Relaxed structures: amorphous Al57Zr22Hf21 oxynitride with 50% N

A learned potential made each cell by melting and quenching, and DFT then relaxed it at 0 K.

A cell of the glass, with its volume free (Al25Hf9N29O30Zr9), relaxed in r2SCAN+rVV10:
102
Lattice="10.5027 0 0 0 10.5027 0 0 0 10.5027" pbc="T T T"
N 5.509 6.223 0.302
N 8.218 7.274 0.443
Zr 7.327 0.252 0.479
O 0.602 7.201 0.534
N 7.988 2.136 0.679
Al 9.855 2.732 0.766
Al 1.907 0.001 0.958
O 5.38 3.267 1.071
N 0.333 4.489 1.11
O 3.17 1.31 1.232
Zr 9.546 8.766 1.325
N 7.938 4.685 1.409
Al 6.96 6.304 1.634
N 3.162 9.235 1.587
Hf 4.282 4.923 1.667
N 5.783 9.991 1.652
Al 1.09 5.999 1.815
O 0.542 10.294 2.032
Al 4.224 0.165 2.219
Al 7.61 2.94 2.332
N 8.452 10.073 2.405
Al 9.539 4.575 2.628
N 9.472 2.689 2.68
N 2.697 6.191 2.691
O 5.69 5.629 2.949
Al 2.999 8.001 2.92
O 3.419 3.775 3.141
N 10.205 6.396 3.078
O 7.285 7.566 3.063
Al 6.876 9.382 3.056
Hf 10.102 0.909 3.448
N 4.163 0.899 3.91
Al 2.965 2.288 3.935
O 6.714 2.529 3.925
O 4.542 8.164 3.856
O 8.311 4.721 4.037
N 1.262 1.826 4.211
Al 5.383 6.687 4.309
Al 2.903 5.006 4.378
N 1.94 8.565 4.396
Hf 8.564 6.665 4.459
Al 0.839 7.029 4.462
N 6.543 10.046 4.739
Al 5.782 1.216 4.805
Al 7.606 3.546 5.137
Hf 3.584 9.724 5.072
O 1.451 5.534 5.255
O 9.954 0.109 5.391
O 4.181 5.84 5.361
O 3.062 3.281 5.539
O 6.64 7.029 5.549
N 9.938 7.681 5.536
N 8.903 2.607 5.985
Hf 0.76 9.208 6.242
Zr 1.242 2.043 6.251
O 6.41 4.344 6.267
N 2.335 0.168 6.484
O 8.684 5.6 6.465
Hf 6.597 9.044 6.466
Al 9.02 0.927 6.663
N 5.22 1.631 6.695
N 4.6 9.12 6.815
Zr 4.513 3.695 6.97
Al 1.417 5.546 7.109
Al 7.003 5.957 7.12
N 1.841 7.5 7.081
Zr 3.809 7.256 7.201
Al 9.517 7.179 7.315
N 0.809 3.787 7.401
N 7.678 0.008 7.536
Zr 9.224 3.905 7.61
Al 3.694 0.598 7.672
O 10.385 1.203 7.816
O 3.108 5.132 7.827
N 7.784 7.65 7.842
Al 6.604 1.437 7.943
N 10.24 8.93 8.037
O 5.513 6.291 8.084
N 2.937 2.271 8.433
O 7.638 2.778 8.361
N 0.075 6.094 8.496
Al 8.439 9.185 8.661
O 5.149 3.876 8.982
O 7.724 5.298 8.993
Hf 1.316 7.83 9.127
Al 0.075 0.257 9.31
N 3.393 7.383 9.337
O 3.994 10.494 9.347
Hf 1.447 3.473 9.351
Al 4.278 5.58 9.38
Al 6.884 7.061 9.532
O 6.008 1.445 9.636
O 9.73 3.62 9.613
O 6.418 8.891 9.651
O 1.421 9.768 9.922
Zr 4.181 2.148 10.125
Hf 6.965 3.638 10.125
N 9.103 9.986 10.192
Zr 9.516 5.706 10.341
O 0.664 1.712 10.427
O 3.108 4.418 10.44
Zr 4.506 8.826 10.395

A cell of the glass, with its volume free (Al24Hf9N30O29Zr10), relaxed in r2SCAN+rVV10:
102
Lattice="10.7294 0 0 0 10.7294 0 0 0 10.7294" pbc="T T T"
O 6.072 1.732 0.104
O 0.419 1.917 0.07
Zr 2.198 5.846 0.195
N 3.258 1.64 0.262
N 6.39 7.651 0.277
O 0.254 5.221 0.774
N 5.993 4.226 0.95
O 8.167 0.726 1.167
N 9.156 3.449 1.236
Hf 6.101 10.578 1.167
O 10.647 10.322 1.333
Al 10.722 8.509 1.439
O 1.423 7.496 1.531
O 4.197 9.908 1.512
Hf 7.207 2.659 1.565
Hf 5.935 6.205 1.566
Al 10.625 2.426 1.739
N 3.75 6.148 1.773
N 8.273 6.368 1.78
Al 2.854 1.964 2.018
Al 9.554 5.076 2.07
O 1.451 3.093 2.328
O 7.174 9.572 2.648
Hf 9.087 10.635 2.716
N 5.946 1.234 2.806
O 3.979 3.01 2.825
Al 2.415 6.963 2.906
Al 3.819 4.754 3.009
Al 3.292 9.841 3.015
O 2.352 0.603 3.093
N 9.897 8.628 3.106
N 10.213 1.59 3.323
O 6.02 6.92 3.475
Zr 7.961 7.759 3.492
O 7.248 3.337 3.626
O 2.129 8.57 3.816
Al 1.211 3.985 3.922
N 10.118 4.517 3.87
N 2.327 5.406 3.941
Al 5.439 2.827 3.966
O 4.448 9.603 4.337
Zr 6.153 0.027 4.467
O 8.154 0.856 4.499
N 4.928 4.617 4.506
Al 0.313 8.68 4.539
Hf 0.962 0.98 4.685
Zr 8.907 2.779 4.676
Al 6.228 5.82 4.93
N 8.007 6.539 5.183
N 7.587 9.231 5.243
N 1.726 2.799 5.347
Al 3.396 5.211 5.528
N 5.333 1.799 5.555
Hf 9.799 5.631 5.599
O 0.191 7.333 5.618
N 10.574 10.146 5.556
O 2.541 0.167 5.917
Al 8.736 10.533 5.856
O 3.051 6.876 6.099
Zr 3.568 8.871 6.122
N 10.139 1.836 6.443
O 8.563 4.099 6.397
Zr 3.393 2.055 6.597
N 5.761 6.294 6.666
Hf 7.05 7.858 6.688
Al 0.549 3.257 6.838
N 0.735 5.108 6.778
Al 1.4 6.908 6.932
N 3.46 4.216 7.144
Al 6.198 2.024 7.196
N 7.539 0.635 7.313
N 1.847 8.736 7.348
N 5.275 9.073 7.263
Zr 1.019 10.607 7.612
Al 5.081 4.994 7.72
Al 9.073 1.423 7.971
O 4.926 1.108 8.145
Al 7.919 4.209 8.124
N 6.191 3.586 8.186
Al 6.116 10.451 8.193
N 2.338 1.387 8.304
Al 2.075 4.776 8.326
O 7.525 8.018 8.607
O 0.755 3.453 8.69
O 10.008 0.242 8.846
O 8.782 2.822 8.922
N 1.695 6.506 8.965
Al 1.983 8.313 9.152
N 8.71 5.417 9.273
O 4.887 5.733 9.34
Zr 5.36 7.717 9.285
N 1.541 9.99 9.735
Zr 3.537 0.03 9.818
Al 1.949 2.452 9.839
O 3.596 8.458 9.825
O 5.699 10.036 9.858
N 2.809 4.1 10.061
Hf 9.947 4.055 10.075
Zr 4.96 3.359 10.196
Al 0.106 0.134 10.413
Hf 8.345 7.114 10.387
O 9.9 8.241 10.663

A cell of the glass, with its volume free (Al25Hf9N29O30Zr9), relaxed in r2SCAN+rVV10:
102
Lattice="10.5599 0 0 0 10.5599 0 0 0 10.5599" pbc="T T T"
Al 5.953 2.83 0.092
O 8.944 6.593 0.126
O 4.438 1.595 0.235
N 1.269 4.39 0.221
N 3.984 9.48 0.232
Al 8.357 0.019 0.529
O 9.02 3.854 0.459
N 1.628 1.571 0.745
Al 7.875 5.212 0.673
N 6.551 10.465 0.777
O 4.214 4.055 0.897
Zr 5.785 8.466 0.894
O 9.341 1.471 1.128
Al 3.202 0.348 1.248
N 4.577 6.608 1.253
Al 9.006 7.512 1.63
N 6.774 2.644 1.714
N 9.532 9.437 1.675
Al 0.782 5.043 1.918
Hf 2.871 7.88 1.907
Hf 0.477 0.497 2.142
Al 8.661 3.003 2.115
N 1.884 9.707 2.05
Al 6.057 1.039 2.209
Al 3.879 5.162 2.204
N 7.34 7.963 2.221
O 2.268 5.833 2.439
N 7.578 5.271 2.488
O 10.229 6.543 2.538
O 4.352 0.594 2.665
N 10.397 3.783 2.835
O 4.752 8.451 2.861
Al 8.071 9.457 2.987
Al 6.371 3.682 3.206
Zr 6.192 6.644 3.43
N 6.896 0.109 3.604
N 4.949 4.878 3.643
O 2.48 2.616 3.796
Al 5.145 9.812 3.938
N 8.087 3.225 4.024
O 2.336 7.99 4.009
O 0.165 1.136 4.057
O 5.538 2.292 4.109
Zr 0.306 7.917 4.102
Al 0.791 2.893 4.194
Hf 9.043 5.021 4.16
O 8.91 8.718 4.334
Al 3.838 1.701 4.451
Zr 7.36 1.613 5.045
N 7.456 6.26 5.078
Al 4.08 4.508 5.23
O 5.973 8.6 5.185
N 3.829 10.46 5.157
Al 2.564 9.116 5.389
O 2.695 5.554 5.488
N 10.375 6.606 5.524
Al 7.669 8.09 5.497
Al 0.045 0.369 5.667
N 0.207 3.747 5.756
N 0.723 9.244 5.777
O 3.957 2.892 5.971
Al 1.038 5.335 6.079
O 8.969 0.803 6.158
Al 6.728 5.346 6.518
O 4.957 5.567 6.474
N 6.296 0.781 6.61
O 1.075 1.311 6.721
N 6.907 3.515 6.823
Al 10.166 8.1 6.822
O 3.357 8.251 6.778
Hf 5.047 9.823 6.857
Al 3.434 6.421 7.001
N 8.356 8.74 7.013
Al 0.219 2.824 7.387
Hf 5.216 2.394 7.528
O 1.769 5.827 7.682
O 7.67 5.877 7.928
Hf 7.974 0.326 7.953
Al 2.125 0.845 8.084
N 3.974 0.538 8.2
O 9.408 1.974 8.506
Zr 7.955 3.713 8.572
O 10.134 4.243 8.563
N 10.191 7.565 8.587
O 6.166 9.517 8.631
O 3.956 6.766 8.69
O 1.544 2.49 8.761
Zr 8.012 7.755 8.803
O 4.251 3.683 8.924
N 1.451 9.931 8.91
N 6.64 1.821 9.155
Zr 3.046 8.633 9.202
Zr 0.685 5.932 9.345
N 8.814 9.793 9.534
Al 5.367 0.291 9.764
Zr 4.969 5.621 10.003
O 6.391 7.206 10.008
Hf 0.161 8.994 10.022
N 6.668 4.478 10.069
Hf 10.539 2.711 10.299
Hf 2.888 3.009 10.334
N 1.713 7.539 10.499

A cell of the glass, with its volume free (Al24Hf9N30O29Zr10), relaxed in r2SCAN+rVV10:
102
Lattice="10.6242 0 0 0 10.6242 0 0 0 10.6242" pbc="T T T"
Al 9.422 7.157 0
O 4.521 2.206 0.055
O 0.401 2.872 0.072
Al 1.025 5.773 0.177
N 6.049 7.79 0.171
Hf 8.821 3.144 0.352
N 9.125 1.167 0.465
Al 8.36 10.155 0.571
O 0.982 10.031 0.677
Hf 2.618 2.906 0.795
N 5.043 5.317 0.933
Hf 4.189 7.161 0.854
N 3.961 9.989 0.883
O 8.06 6.063 1.028
N 9.054 8.609 1.198
O 1.91 4.705 1.35
Zr 5.315 0.752 1.486
O 6.861 10.105 1.54
N 0.055 6.598 1.567
O 6.961 2.551 1.771
Al 5.691 3.862 1.841
Zr 7.094 7.965 2.056
Hf 0.353 8.725 2.145
N 2.482 7.739 2.174
O 9.477 3.918 2.269
Al 9.215 5.743 2.335
O 4.111 2.981 2.422
O 1.629 2.104 2.486
Al 3.594 9.255 2.596
N 5.065 7.932 2.682
Hf 1.756 6.057 2.98
Al 0.264 3.048 3.118
N 4.581 0.194 3.406
O 2.006 9.935 3.4
Hf 7.865 2.684 3.67
N 6.152 4.207 3.692
N 8.279 6.56 3.686
Zr 2.872 1.123 3.993
Al 4.326 3.956 4.021
N 10.002 9.225 3.958
N 7.472 0.872 4.267
N 9.902 2.065 4.278
O 0.768 4.262 4.31
N 3.321 5.475 4.254
N 0.707 7.006 4.523
Zr 4.657 7.1 4.534
Al 5.999 10.506 4.629
Al 7.271 5.33 4.695
Al 9.48 7.561 4.723
O 6.491 8.796 4.839
Zr 9.333 0.252 5.035
O 3.821 2.663 5.118
O 8.438 4.05 5.25
Zr 1.451 8.887 5.269
Al 10.245 3.48 5.633
N 3.528 8.326 5.635
O 2.627 0.209 5.82
N 6.121 6.236 5.878
Zr 1.689 5.702 5.995
N 5.444 0.464 6.295
Al 6.898 7.911 6.325
N 8.783 7.7 6.539
N 0.252 9.984 6.512
Al 4.627 2.056 6.567
N 0.662 2.411 6.873
N 10.597 4.909 6.897
O 8.421 0.18 6.981
O 3.364 5.311 7.126
O 1.354 7.401 7.08
Hf 4.097 9.606 7.096
Al 5.409 5.2 7.254
Hf 1.478 0.725 7.537
Al 6.735 0.06 7.552
N 5.349 3.368 7.673
N 6.037 8.884 7.725
O 3.516 1.452 7.871
Zr 9.122 5.944 7.863
Hf 9.569 9.196 7.9
O 7.308 5.02 8.026
Al 7.089 3.211 8.482
Zr 0.26 3.529 8.584
N 2.618 9.498 8.637
O 6.852 1.417 8.697
N 8.968 2.88 8.776
O 5.02 6.013 8.808
Al 1.668 7.907 8.75
O 10.486 0.479 8.904
Al 3.334 5.488 8.899
Al 8.675 1.035 8.982
Al 4.183 2.644 8.993
O 8.082 7.2 9.29
O 10.554 8.045 9.275
Al 6.85 8.557 9.348
O 2.866 3.834 9.439
N 8.103 9.882 9.362
N 10.147 5.384 9.72
N 2.42 6.675 9.923
O 2.098 1.28 10.138
Zr 6.577 5.754 10.136
O 7.002 3.75 10.24
Al 2.595 10.198 10.367
Al 0.317 0.975 10.618

A cell of the glass, with its volume free (Al25Hf9N29O30Zr9), relaxed in r2SCAN+rVV10:
102
Lattice="10.6337 0 0 0 10.6337 0 0 0 10.6337" pbc="T T T"
O 8.578 7.097 0.213
Zr 0.848 8.964 0.369
N 5.271 0.159 0.461
O 6.259 5.548 0.545
Al 9.468 0.931 0.625
O 6.073 8.257 0.561
Hf 6.966 3.791 0.754
N 8.235 10.045 0.834
N 2.38 4.539 1.027
Zr 4.132 8.943 0.989
Zr 4.091 1.881 1.169
N 8.105 2.019 1.498
O 0.068 2.582 1.524
O 9.725 5.016 1.633
Al 6.325 6.895 1.625
N 0.076 10.518 1.617
Al 6.927 0.425 1.689
O 2.274 8.426 1.901
O 4.975 3.556 2.049
O 10.388 7.842 2.048
O 2.649 1.228 2.262
Al 9.222 3.383 2.444
O 5.63 1.295 2.616
Al 9.318 6.47 2.603
Hf 3.535 4.949 2.663
Zr 9.104 9.534 2.728
N 4.934 6.589 2.88
N 7.72 7.3 2.898
Hf 0.757 1.312 2.97
N 7.516 4.263 2.968
Al 1.211 7.685 3.118
O 4.496 9.375 3.051
O 2.146 6.243 3.551
N 7.151 10.095 3.564
Hf 6.227 2.896 3.748
Al 5.343 0.059 3.842
O 9.77 0.429 4.01
N 10.279 3.081 4.018
O 2.649 3.616 4.04
Al 4.441 7.926 4.103
Zr 6.744 5.985 4.171
N 10.162 6.327 4.256
Zr 0.805 4.753 4.437
O 0.58 8.829 4.395
O 5.204 4.429 4.643
O 1.718 1.088 4.92
N 4.641 1.353 5.01
Al 7.206 8.972 5.023
Al 3.03 2.265 5.222
N 7.397 2.242 5.379
N 5.926 7.632 5.38
Hf 9.419 1.846 5.482
Al 10.324 7.639 5.514
N 3.392 8.785 5.519
Zr 1.537 9.952 5.918
O 7.573 5.383 6.007
O 8.669 8.31 5.968
Al 4.451 4.424 6.238
O 3.269 5.777 6.331
O 0.78 4.826 6.418
N 6.485 9.985 6.487
Hf 5.85 1.361 6.625
Al 7.46 3.725 6.605
Al 5.022 8.776 6.57
Al 2.803 7.43 6.687
N 10.065 0.282 6.789
N 3.136 3.173 6.873
N 1.007 7.863 6.858
N 9.112 3.246 7.234
N 5.771 3.488 7.292
Hf 7.598 6.89 7.429
Al 2.133 4.621 7.585
Al 10.141 4.671 7.626
Zr 8.339 10.099 7.707
O 1.952 0.123 7.833
O 4.117 7.954 7.899
N 9.424 6.31 8.157
O 4.714 0.82 8.364
O 6.138 6.192 8.441
Al 0.254 0.309 8.482
Al 0.142 7.689 8.487
N 7.523 1.132 8.6
O 7.524 8.542 8.743
Zr 4.267 3.312 8.77
Al 8.854 2.475 8.903
N 3.404 5.179 8.913
N 0.718 4.347 9.011
Al 3.121 0.409 9.122
Al 4.592 6.637 9.066
N 10.29 9.342 9.192
Al 6.028 0.955 9.634
N 10.303 1.596 9.684
N 2.922 2.04 9.958
O 8.462 3.936 9.957
N 0.867 6.96 10.096
O 5.68 2.672 10.227
Hf 9.771 5.691 10.265
O 2.701 9.78 10.298
Al 2.397 5.903 10.381
Hf 1.209 3.05 10.502
Al 7.706 8.574 10.514
O 3.772 7.134 10.576

A cell of the glass, with its volume free (Al24Hf9N30O29Zr10), relaxed in r2SCAN+rVV10:
102
Lattice="10.7694 0 0 0 10.7694 0 0 0 10.7694" pbc="T T T"
O 9.505 4.809 0.134
O 7.768 7.448 0.05
N 7.137 1.94 0.239
Zr 2.045 10.519 0.184
Hf 0.16 3.327 0.705
N 10.359 7.375 0.821
N 9.061 10.367 1.077
N 0.977 1.399 1.203
O 4.08 4.167 1.239
N 7.079 4.656 1.423
Hf 8.729 6.166 1.411
Hf 3.024 2.259 1.473
Hf 1.522 6.741 1.521
N 1.812 8.885 1.628
O 5.307 9.213 1.636
Al 10.154 0.972 2.119
O 1.209 4.715 2.145
O 3.125 0.228 2.186
Zr 10.545 8.943 2.234
Hf 7.181 9.686 2.237
Zr 7.292 2.636 2.286
N 9.425 2.688 2.342
Zr 5.391 5.12 2.511
O 8.333 8.075 2.677
O 3.269 6.917 2.793
Zr 3.443 9.087 2.932
O 7.162 0.68 3.211
N 9.282 5.651 3.424
N 0.031 10.7 3.463
N 2.621 2.328 3.637
N 5.726 3.458 3.555
Al 1.805 3.975 3.655
Al 1.827 0.623 3.788
Al 9.501 3.803 3.862
N 0.35 7.883 3.888
Al 8.159 7.011 4.125
O 3.393 4.748 4.173
O 6.525 9.195 4.181
N 6.486 6.204 4.371
Al 3.12 6.428 4.508
O 2.584 9.942 4.472
N 0.351 3.98 4.779
Al 6.669 4.396 4.99
Hf 10.607 6.181 5.023
Hf 4.131 2.916 5.112
N 8.179 3.383 5.085
Zr 10.588 9.467 5.186
Hf 6.929 0.125 5.277
N 3.943 7.882 5.252
O 1.2 0.938 5.597
N 9.107 7.74 5.607
O 5.384 1.401 5.675
N 1.79 6.356 5.825
Zr 5.834 7.73 5.771
O 8.955 10.642 5.751
Al 0.865 2.659 5.961
Al 2.48 8.03 6.344
N 5.555 4.006 6.431
N 2.618 3.135 6.61
Al 8.956 3.682 6.741
O 6.376 9.481 6.731
O 9.407 5.427 6.822
N 1.212 9.286 6.878
Al 1.597 0.251 7.14
N 10.165 2.27 7.085
O 7.309 0.941 7.235
Al 6.3 2.428 7.194
Al 9.091 0.79 7.314
Al 9.033 7.099 7.32
Zr 2.194 4.985 7.485
O 5.696 6.745 7.557
O 7.751 3.309 8.021
Al 5.431 5.02 7.97
O 2.56 7.481 8.122
Al 7.195 9.932 8.263
O 7.856 7.981 8.407
O 0.768 4.139 8.451
O 10.304 7.5 8.494
Al 1.015 8.409 8.485
O 5.282 2.088 8.608
N 1.628 1.099 8.705
Al 0.226 2.432 8.724
N 3.815 4.662 8.814
N 8.949 10.452 8.831
Zr 3.216 2.423 8.997
O 6.692 5.223 9.29
Al 6.69 6.982 9.369
Al 3.47 7.486 9.644
N 6.315 10.242 9.829
O 0.641 9.357 9.897
Hf 9.371 8.62 10.034
O 3.44 9.241 10.031
Al 5.665 1.167 10.103
N 9.715 2.329 10.052
Zr 7.942 3.716 10.095
O 5.18 7.505 10.086
Al 8.658 0.785 10.376
N 2.072 3.305 10.601
Al 3.183 4.775 10.568
Al 5.111 9.217 10.627
N 3.893 1.225 10.673
N 2.496 6.417 10.665
